Relaxed crystal structures

VSbO5 (Cc), relaxed in r2SCAN+U:
{"group": "Cc", "cell": {"a": 12.405, "b": 4.707, "c": 5.35, "beta": 102.9}, "sites": [["V", "4a", 0.1413, 0.2399, 0.24], ["Sb", "4a", 0.8605, 0.2598, 0.2088], ["O", "4a", 0.0132, 0.1055, 0.2442], ["O", "4a", 0.119, 0.4454, 0.987], ["O", "4a", 0.9081, 0.4116, 0.5453], ["O", "4a", 0.302, 0.4184, 0.3666], ["O", "4a", 0.706, 0.4336, 0.1199]]}

CrVO5 (Cc), relaxed in r2SCAN+U:
{"group": "Cc", "cell": {"a": 11.882, "b": 4.626, "c": 5.187, "beta": 103.67}, "sites": [["V", "4a", 0.1413, 0.2335, 0.24], ["Cr", "4a", 0.8611, 0.2369, 0.2357], ["O", "4a", 0.0047, 0.098, 0.2412], ["O", "4a", 0.1128, 0.4416, 0.9739], ["O", "4a", 0.8951, 0.4366, 0.4979], ["O", "4a", 0.3047, 0.4228, 0.3676], ["O", "4a", 0.7081, 0.4249, 0.1234]]}
